Relaxed structures from a DFT study of Al on Rh's site at the 1/2⟨110⟩ 60° dislocation in Rh (Fm-3m)

They can include metastable forms and reference structures, such as a clean host or a free molecule. Learned potentials proposed many of the starting structures, and made any amorphous part.

The defect in the dipole's cell (AlRh629), relaxed in PBEsol with the first 426 atoms held:
630
Lattice="40.6923 0 -0.6684 1.2043 26.2167 0.6924 0 0 8.0214" pbc="T T T"
Rh 39.639 9.877 -0.299
Rh 22.783 5.244 -0.15
Rh 38.204 7.618 -0.202
Rh 35.098 9.699 -0.171
Rh 36.579 11.949 -0.233
Rh 33.828 0.95 -0.06
Rh 30.61 3.037 -0.112
Rh 35.337 3.162 -0.056
Rh 27.461 5.187 -0.125
Rh 32.133 5.243 -0.098
Rh 36.815 5.379 -0.078
Rh 24.398 7.395 -0.107
Rh 29.011 7.377 -0.102
Rh 19.806 7.525 -0.113
Rh 33.62 7.463 -0.122
Rh 25.966 9.565 -0.075
Rh 30.534 9.587 -0.102
Rh 21.406 9.667 -0.066
Rh 32.038 11.811 -0.119
Rh 38.6 1.124 0.007
Rh 40.088 3.338 0.003
Rh 2.021 7.829 0.24
Rh 0.868 5.543 0.703
Rh 36.815 22.917 0.705
Rh 38.303 25.131 0.701
Rh 2.701 1.299 0.774
Rh 40.088 20.876 0.786
Rh 41.566 23.092 0.764
Rh 7.524 1.367 0.937
Rh 4.237 3.482 0.891
Rh 40.325 14.306 0.942
Rh 38.699 18.637 0.91
Rh 12.33 1.321 1.006
Rh 9.119 3.534 1.036
Rh 40.47 7.722 1.049
Rh 38.845 12.043 1.031
Rh 37.264 16.377 1.008
Rh 13.991 3.427 1.091
Rh 5.761 5.64 1.101
Rh 37.373 9.78 1.11
Rh 35.793 14.118 1.095
Rh 25.124 5.201 1.198
Rh 29.797 5.202 1.227
Rh 20.435 5.313 1.179
Rh 34.471 5.305 1.249
Rh 15.682 5.508 1.171
Rh 10.679 5.668 1.161
Rh 22.096 7.448 1.227
Rh 26.704 7.371 1.234
Rh 31.317 7.41 1.23
Rh 35.918 7.533 1.186
Rh 17.535 7.624 1.223
Rh 13.092 7.872 1.235
Rh 32.817 9.634 1.207
Rh 34.31 11.87 1.167
Rh 36.211 1.033 1.312
Rh 32.972 3.09 1.255
Rh 37.709 3.246 1.306
Rh 39.172 5.462 1.281
Rh 8.712 7.89 1.279
Rh 23.683 9.601 1.267
Rh 28.251 9.561 1.252
Rh 19.139 9.757 1.275
Rh 14.644 9.988 1.295
Rh 10.167 10.113 1.344
Rh 16.198 12.118 1.341
Rh 4.257 7.856 1.431
Rh 5.706 10.07 1.444
Rh 7.198 12.293 1.428
Rh 11.697 12.292 1.371
Rh 13.247 14.443 1.402
Rh 8.709 14.504 1.432
Rh 14.805 16.59 1.442
Rh 2.382 25.305 1.436
Rh 2.685 12.212 1.54
Rh 4.172 14.444 1.496
Rh 1.112 16.556 1.548
Rh 5.676 16.668 1.478
Rh 10.244 16.691 1.451
Rh 2.59 18.792 1.498
Rh 7.199 18.879 1.478
Rh 11.812 18.861 1.483
Rh 4.077 21.012 1.474
Rh 13.427 21.012 1.526
Rh 8.749 21.069 1.501
Rh 5.6 23.218 1.488
Rh 7.151 25.407 1.544
Rh 1.209 9.975 1.613
Rh 15.054 23.141 1.586
Rh 10.326 23.24 1.551
Rh 11.919 25.398 1.622
Rh 35.906 25.035 1.999
Rh 0.304 1.219 2.051
Rh 1.797 3.434 2.077
Rh 37.731 20.793 2.1
Rh 39.194 23.009 2.075
Rh 40.692 25.222 2.07
Rh 5.11 1.342 2.204
Rh 40.986 18.722 2.196
Rh 9.931 1.367 2.315
Rh 6.673 3.512 2.323
Rh 3.327 5.594 2.303
Rh 41.111 12.137 2.288
Rh 39.531 16.474 2.272
Rh 36.434 18.532 2.334
Rh 14.732 1.227 2.363
Rh 16.392 3.313 2.441
Rh 11.568 3.517 2.406
Rh 39.639 9.877 2.374
Rh 36.579 11.949 2.441
Rh 38.059 14.212 2.351
Rh 22.783 5.244 2.524
Rh 27.461 5.187 2.549
Rh 18.073 5.403 2.511
Rh 13.223 5.612 2.504
Rh 8.193 5.663 2.482
Rh 38.204 7.618 2.472
Rh 35.098 9.699 2.502
Rh 33.828 0.95 2.613
Rh 30.61 3.037 2.562
Rh 35.337 3.162 2.617
Rh 32.133 5.243 2.576
Rh 36.815 5.379 2.596
Rh 24.398 7.395 2.567
Rh 29.011 7.377 2.572
Rh 19.806 7.525 2.561
Rh 33.62 7.463 2.552
Rh 15.296 7.746 2.563
Rh 10.905 7.923 2.589
Rh 25.966 9.565 2.599
Rh 30.534 9.587 2.572
Rh 21.406 9.667 2.608
Rh 16.886 9.868 2.619
Rh 32.038 11.811 2.554
Rh 38.6 1.124 2.681
Rh 40.088 3.338 2.677
Rh 6.492 7.859 2.666
Rh 7.936 10.096 2.723
Rh 12.404 10.082 2.652
Rh 18.446 12.002 2.666
Rh 13.949 12.223 2.691
Rh 9.446 12.31 2.731
Rh 15.511 14.36 2.73
Rh 4.946 12.263 2.812
Rh 6.442 14.485 2.795
Rh 10.978 14.492 2.751
Rh 3.393 16.621 2.843
Rh 7.96 16.694 2.798
Rh 12.528 16.655 2.783
Rh 4.893 18.845 2.82
Rh 14.114 18.809 2.823
Rh 9.506 18.885 2.816
Rh 1.739 20.95 2.801
Rh 6.413 21.054 2.822
Rh 3.238 23.165 2.794
Rh 4.764 25.371 2.82
Rh 2.021 7.829 2.913
Rh 3.464 10.04 2.855
Rh 1.901 14.385 2.884
Rh 11.086 21.055 2.852
Rh 7.963 23.243 2.859
Rh 12.687 23.206 2.908
Rh 9.538 25.418 2.928
Rh 14.3 25.339 2.979
Rh 2.701 1.299 3.447
Rh 0.868 5.543 3.376
Rh 36.815 22.917 3.379
Rh 41.566 23.092 3.438
Rh 38.303 25.131 3.375
Rh 40.088 20.876 3.459
Rh 7.524 1.367 3.611
Rh 4.237 3.482 3.565
Rh 40.325 14.306 3.616
Rh 38.699 18.637 3.584
Rh 12.33 1.321 3.679
Rh 9.119 3.534 3.71
Rh 40.47 7.722 3.722
Rh 38.845 12.043 3.705
Rh 37.264 16.377 3.682
Rh 13.991 3.427 3.765
Rh 15.682 5.508 3.845
Rh 5.761 5.64 3.775
Rh 10.679 5.668 3.835
Rh 37.373 9.78 3.784
Rh 34.31 11.87 3.84
Rh 35.793 14.118 3.769
Rh 32.972 3.09 3.929
Rh 25.124 5.201 3.871
Rh 29.797 5.202 3.901
Rh 20.435 5.313 3.852
Rh 34.471 5.305 3.923
Rh 22.096 7.448 3.901
Rh 26.704 7.371 3.908
Rh 31.317 7.41 3.904
Rh 35.918 7.533 3.86
Rh 17.535 7.624 3.897
Rh 13.092 7.872 3.909
Rh 23.683 9.601 3.941
Rh 28.251 9.561 3.926
Rh 32.817 9.634 3.881
Rh 19.139 9.757 3.949
Rh 36.211 1.033 3.985
Rh 37.709 3.246 3.98
Rh 39.172 5.462 3.955
Rh 8.712 7.89 3.953
Rh 14.644 9.988 3.969
Rh 10.167 10.113 4.018
Rh 16.198 12.118 4.015
Rh 11.697 12.292 4.044
Rh 4.257 7.856 4.105
Rh 5.706 10.07 4.117
Rh 7.198 12.293 4.102
Rh 13.247 14.443 4.076
Rh 8.709 14.504 4.106
Rh 14.805 16.59 4.116
Rh 10.244 16.691 4.125
Rh 4.077 21.012 4.148
Rh 2.382 25.305 4.11
Rh 2.685 12.212 4.213
Rh 4.172 14.444 4.17
Rh 1.112 16.556 4.222
Rh 5.676 16.668 4.152
Rh 2.59 18.792 4.172
Rh 7.199 18.879 4.152
Rh 11.812 18.861 4.156
Rh 13.427 21.012 4.2
Rh 8.749 21.069 4.175
Rh 5.6 23.218 4.161
Rh 10.326 23.24 4.225
Rh 7.151 25.407 4.217
Rh 1.209 9.975 4.286
Rh 15.054 23.141 4.26
Rh 11.919 25.398 4.295
Rh 0.304 1.219 4.725
Rh 39.194 23.009 4.749
Rh 35.906 25.035 4.672
Rh 40.692 25.222 4.744
Rh 1.797 3.434 4.751
Rh 37.731 20.793 4.774
Rh 5.11 1.342 4.877
Rh 39.531 16.474 4.946
Rh 40.986 18.722 4.87
Rh 14.732 1.227 5.036
Rh 9.931 1.367 4.989
Rh 6.672 3.512 4.996
Rh 3.327 5.594 4.977
Rh 39.639 9.877 5.048
Rh 41.111 12.137 4.962
Rh 38.059 14.212 5.025
Rh 36.434 18.532 5.008
Rh 16.392 3.313 5.115
Rh 11.568 3.517 5.079
Rh 38.204 7.618 5.146
Rh 36.579 11.949 5.114
Rh 30.61 3.037 5.236
Rh 22.783 5.244 5.198
Rh 27.461 5.187 5.223
Rh 32.133 5.243 5.25
Rh 18.073 5.403 5.184
Rh 13.223 5.612 5.177
Rh 8.193 5.663 5.156
Rh 24.398 7.395 5.241
Rh 29.011 7.377 5.246
Rh 19.806 7.525 5.234
Rh 33.62 7.463 5.226
Rh 15.296 7.746 5.237
Rh 30.534 9.587 5.246
Rh 35.098 9.699 5.176
Rh 32.038 11.811 5.228
Rh 33.828 0.95 5.287
Rh 35.337 3.162 5.291
Rh 40.088 3.338 5.35
Rh 36.815 5.379 5.27
Rh 6.492 7.859 5.34
Rh 10.905 7.923 5.263
Rh 25.966 9.565 5.272
Rh 21.406 9.667 5.282
Rh 16.886 9.868 5.293
Rh 12.404 10.082 5.325
Rh 18.446 12.002 5.34
Rh 38.6 1.124 5.354
Rh 7.936 10.096 5.397
Rh 13.949 12.223 5.365
Rh 9.446 12.31 5.404
Rh 15.511 14.36 5.403
Rh 10.978 14.492 5.425
Rh 3.464 10.04 5.529
Rh 4.946 12.263 5.486
Rh 6.442 14.485 5.469
Rh 3.393 16.621 5.517
Rh 7.96 16.694 5.472
Rh 12.528 16.655 5.456
Rh 4.893 18.845 5.494
Rh 14.114 18.809 5.497
Rh 9.506 18.885 5.49
Rh 1.739 20.95 5.475
Rh 6.413 21.054 5.496
Rh 11.086 21.055 5.526
Rh 3.238 23.165 5.468
Rh 7.963 23.243 5.533
Rh 4.764 25.371 5.494
Rh 2.021 7.829 5.587
Rh 1.901 14.385 5.557
Rh 12.687 23.206 5.582
Rh 9.538 25.418 5.602
Rh 14.3 25.339 5.653
Rh 0.868 5.543 6.05
Rh 38.303 25.131 6.049
Rh 2.701 1.299 6.121
Rh 40.088 20.876 6.133
Rh 36.815 22.917 6.052
Rh 41.566 23.092 6.112
Rh 4.237 3.482 6.239
Rh 7.524 1.367 6.284
Rh 40.325 14.306 6.29
Rh 38.699 18.637 6.258
Rh 12.33 1.321 6.353
Rh 13.991 3.427 6.438
Rh 9.119 3.534 6.383
Rh 5.761 5.64 6.449
Rh 40.47 7.722 6.396
Rh 38.845 12.043 6.378
Rh 35.793 14.118 6.442
Rh 37.264 16.377 6.356
Rh 25.124 5.201 6.545
Rh 20.435 5.313 6.526
Rh 15.682 5.508 6.518
Rh 10.679 5.668 6.509
Rh 35.918 7.533 6.533
Rh 37.373 9.78 6.457
Rh 34.31 11.87 6.514
Rh 32.972 3.09 6.603
Rh 29.797 5.202 6.575
Rh 34.471 5.305 6.596
Rh 39.172 5.462 6.629
Rh 22.096 7.448 6.574
Rh 26.704 7.371 6.581
Rh 31.317 7.41 6.577
Rh 17.535 7.624 6.571
Rh 8.712 7.89 6.627
Rh 13.092 7.872 6.583
Rh 23.683 9.601 6.614
Rh 28.251 9.561 6.599
Rh 32.817 9.634 6.554
Rh 19.139 9.757 6.622
Rh 14.644 9.988 6.643
Rh 36.211 1.033 6.659
Rh 37.709 3.246 6.654
Rh 10.167 10.113 6.691
Rh 16.198 12.118 6.689
Rh 11.697 12.292 6.718
Rh 4.257 7.856 6.778
Rh 5.706 10.071 6.791
Rh 7.198 12.293 6.775
Rh 4.172 14.444 6.843
Rh 13.247 14.443 6.75
Rh 8.709 14.504 6.78
Rh 14.805 16.59 6.79
Rh 5.676 16.668 6.826
Rh 10.244 16.691 6.799
Rh 2.59 18.792 6.846
Rh 7.199 18.879 6.826
Rh 11.812 18.861 6.83
Rh 4.077 21.012 6.821
Rh 8.749 21.069 6.848
Rh 5.6 23.218 6.835
Rh 2.382 25.305 6.784
Rh 2.685 12.212 6.887
Rh 1.112 16.556 6.895
Rh 13.427 21.012 6.874
Rh 15.054 23.141 6.934
Rh 10.326 23.24 6.898
Rh 7.151 25.407 6.891
Rh 1.209 9.975 6.96
Rh 11.919 25.398 6.969
Rh 35.906 25.035 7.346
Rh 0.304 1.219 7.398
Rh 1.797 3.434 7.424
Rh 37.731 20.793 7.447
Rh 39.194 23.009 7.422
Rh 40.692 25.222 7.417
Rh 40.986 18.722 7.544
Rh 5.11 1.342 7.551
Rh 41.111 12.137 7.635
Rh 39.531 16.474 7.62
Rh 14.732 1.227 7.71
Rh 9.931 1.367 7.662
Rh 6.672 3.512 7.67
Rh 3.327 5.594 7.651
Rh 38.059 14.212 7.698
Rh 36.434 18.532 7.681
Rh 16.392 3.313 7.788
Rh 11.568 3.517 7.753
Rh 8.193 5.663 7.829
Rh 18.073 5.403 7.858
Rh 13.223 5.612 7.851
Rh 15.296 7.746 7.911
Rh 10.905 7.924 7.936
Rh 6.492 7.859 8.014
Rh 16.886 9.868 7.967
Rh 12.404 10.082 7.999
Rh 18.446 12.002 8.014
Rh 13.949 12.223 8.038
Rh 7.936 10.096 8.07
Rh 9.446 12.31 8.078
Rh 15.511 14.36 8.078
Rh 6.442 14.485 8.143
Rh 10.978 14.492 8.1
Rh 7.96 16.694 8.146
Rh 12.528 16.655 8.131
Rh 1.739 20.95 8.149
Rh 3.238 23.165 8.142
Rh 3.464 10.04 8.202
Rh 4.946 12.263 8.16
Rh 1.901 14.385 8.232
Rh 3.393 16.621 8.191
Rh 4.893 18.845 8.168
Rh 14.114 18.809 8.171
Rh 9.506 18.885 8.164
Rh 6.413 21.054 8.171
Rh 11.086 21.055 8.2
Rh 7.963 23.243 8.207
Rh 4.764 25.371 8.168
Rh 12.687 23.206 8.256
Rh 14.3 25.339 8.327
Rh 9.538 25.418 8.276
Rh 19.526 1.006 -0.281
Rh 29.058 0.845 -0.162
Rh 24.291 0.851 -0.24
Rh 25.885 3.014 -0.172
Rh 21.159 3.113 -0.208
Rh 33.526 14.041 -0.165
Rh 27.501 11.751 -0.057
Rh 29.012 13.962 -0.053
Rh 22.964 11.813 -0.028
Rh 24.514 13.965 0.004
Rh 26.044 16.155 0.031
Rh 23.121 18.383 0.136
Rh 27.504 18.382 0.099
Al 25.524 20.591 0.207
Rh 30.462 20.612 0.286
Rh 22.23 22.821 0.284
Rh 27.096 22.709 0.35
Rh 23.885 24.926 0.376
Rh 31.981 22.77 0.501
Rh 28.709 24.898 0.453
Rh 33.512 24.957 0.607
Rh 35.347 20.712 0.678
Rh 17.13 1.117 1.041
Rh 26.672 0.836 1.129
Rh 21.911 0.914 1.075
Rh 23.524 3.048 1.145
Rh 18.782 3.205 1.116
Rh 34.19 18.426 1.132
Rh 31.449 0.887 1.232
Rh 28.248 3.012 1.193
Rh 31.265 13.991 1.237
Rh 32.747 16.212 1.191
Rh 25.233 11.763 1.297
Rh 29.768 11.771 1.254
Rh 20.701 11.897 1.319
Rh 26.765 13.946 1.315
Rh 28.271 16.162 1.326
Rh 22.261 14.031 1.357
Rh 17.765 14.254 1.383
Rh 23.807 16.169 1.393
Rh 19.325 16.388 1.429
Rh 25.301 18.36 1.446
Rh 29.721 18.393 1.383
Rh 20.915 18.514 1.485
Rh 16.404 18.731 1.488
Rh 22.948 20.628 1.546
Rh 18.129 20.853 1.538
Rh 28.053 20.591 1.584
Rh 19.818 22.943 1.607
Rh 24.632 22.727 1.656
Rh 29.551 22.744 1.742
Rh 26.281 24.88 1.741
Rh 21.482 25.024 1.69
Rh 16.686 25.248 1.659
Rh 32.904 20.662 1.771
Rh 31.11 24.914 1.859
Rh 34.42 22.824 1.978
Rh 24.293 0.855 2.433
Rh 19.523 1.008 2.392
Rh 35.002 16.279 2.436
Rh 29.062 0.849 2.513
Rh 25.886 3.015 2.502
Rh 21.159 3.111 2.467
Rh 33.526 14.041 2.509
Rh 22.964 11.812 2.646
Rh 27.501 11.752 2.617
Rh 29.013 13.963 2.621
Rh 30.504 16.183 2.604
Rh 31.956 18.392 2.612
Rh 24.513 13.961 2.676
Rh 20.013 14.138 2.708
Rh 26.044 16.134 2.701
Rh 21.567 16.267 2.752
Rh 17.071 16.498 2.774
Rh 23.118 18.374 2.812
Rh 27.494 18.369 2.772
Rh 18.674 18.631 2.825
Rh 25.574 20.583 2.849
Rh 20.501 20.749 2.884
Rh 15.771 20.943 2.872
Rh 17.427 23.052 2.935
Rh 30.48 20.616 2.965
Rh 27.102 22.719 3.02
Rh 22.218 22.818 2.963
Rh 19.079 25.141 3.009
Rh 23.878 24.931 3.056
Rh 28.693 24.888 3.123
Rh 31.988 22.777 3.174
Rh 33.514 24.959 3.281
Rh 35.344 20.711 3.352
Rh 21.916 0.904 3.749
Rh 17.13 1.117 3.715
Rh 26.674 0.835 3.802
Rh 23.523 3.048 3.819
Rh 18.781 3.204 3.79
Rh 34.191 18.425 3.806
Rh 31.448 0.886 3.906
Rh 28.247 3.012 3.867
Rh 29.769 11.771 3.927
Rh 31.265 13.991 3.91
Rh 32.747 16.211 3.865
Rh 25.233 11.763 3.971
Rh 20.7 11.896 3.993
Rh 22.261 14.032 4.031
Rh 26.763 13.954 3.991
Rh 28.274 16.166 3.998
Rh 17.765 14.254 4.056
Rh 23.809 16.169 4.068
Rh 19.325 16.387 4.102
Rh 25.301 18.342 4.128
Rh 29.722 18.395 4.055
Rh 20.913 18.512 4.158
Rh 16.404 18.731 4.162
Rh 22.998 20.635 4.217
Rh 28.037 20.592 4.248
Rh 18.134 20.854 4.212
Rh 24.654 22.715 4.328
Rh 19.813 22.947 4.282
Rh 16.686 25.248 4.332
Rh 32.891 20.661 4.443
Rh 29.549 22.742 4.416
Rh 26.282 24.883 4.417
Rh 21.474 25.027 4.362
Rh 31.107 24.914 4.531
Rh 34.418 22.823 4.651
Rh 24.295 0.855 5.109
Rh 19.523 1.008 5.068
Rh 21.158 3.113 5.138
Rh 35.003 16.279 5.11
Rh 29.061 0.848 5.185
Rh 25.885 3.015 5.176
Rh 33.526 14.041 5.183
Rh 22.964 11.812 5.32
Rh 27.501 11.755 5.289
Rh 29.013 13.964 5.294
Rh 30.504 16.181 5.278
Rh 31.957 18.389 5.285
Rh 24.512 13.961 5.352
Rh 20.013 14.138 5.381
Rh 26.044 16.137 5.373
Rh 21.567 16.267 5.426
Rh 17.072 16.498 5.448
Rh 27.493 18.373 5.445
Rh 23.117 18.376 5.483
Rh 18.674 18.63 5.499
Rh 20.502 20.749 5.545
Rh 15.773 20.942 5.544
Rh 25.569 20.578 5.602
Rh 30.48 20.614 5.634
Rh 22.222 22.821 5.629
Rh 17.427 23.052 5.609
Rh 27.095 22.719 5.705
Rh 23.876 24.934 5.72
Rh 19.079 25.14 5.684
Rh 28.692 24.887 5.799
Rh 31.987 22.776 5.851
Rh 35.347 20.711 6.025
Rh 33.514 24.958 5.955
Rh 21.911 0.915 6.423
Rh 17.13 1.117 6.389
Rh 26.671 0.835 6.475
Rh 23.524 3.048 6.492
Rh 28.247 3.012 6.541
Rh 18.782 3.205 6.464
Rh 32.747 16.212 6.54
Rh 34.19 18.426 6.48
Rh 31.449 0.886 6.58
Rh 25.233 11.763 6.645
Rh 29.768 11.771 6.601
Rh 31.265 13.991 6.584
Rh 20.7 11.896 6.667
Rh 26.764 13.946 6.666
Rh 22.26 14.03 6.705
Rh 17.765 14.254 6.73
Rh 23.807 16.167 6.743
Rh 28.27 16.165 6.673
Rh 29.721 18.395 6.726
Rh 19.324 16.388 6.776
Rh 25.297 18.328 6.805
Rh 20.915 18.516 6.832
Rh 16.404 18.731 6.836
Rh 22.928 20.629 6.886
Rh 28.04 20.591 6.915
Rh 18.129 20.854 6.887
Rh 24.649 22.713 7.01
Rh 19.818 22.944 6.956
Rh 21.482 25.025 7.036
Rh 16.686 25.248 7.006
Rh 32.903 20.661 7.118
Rh 29.547 22.741 7.089
Rh 26.28 24.878 7.094
Rh 31.109 24.913 7.204
Rh 34.418 22.823 7.325
Rh 35.002 16.279 7.783
Rh 30.503 16.181 7.952
Rh 31.953 18.394 7.961
Rh 20.013 14.14 8.055
Rh 21.566 16.27 8.1
Rh 17.072 16.499 8.122
Rh 18.676 18.632 8.172
Rh 20.515 20.75 8.226
Rh 15.774 20.943 8.218
Rh 17.429 23.052 8.283
Rh 19.08 25.14 8.357
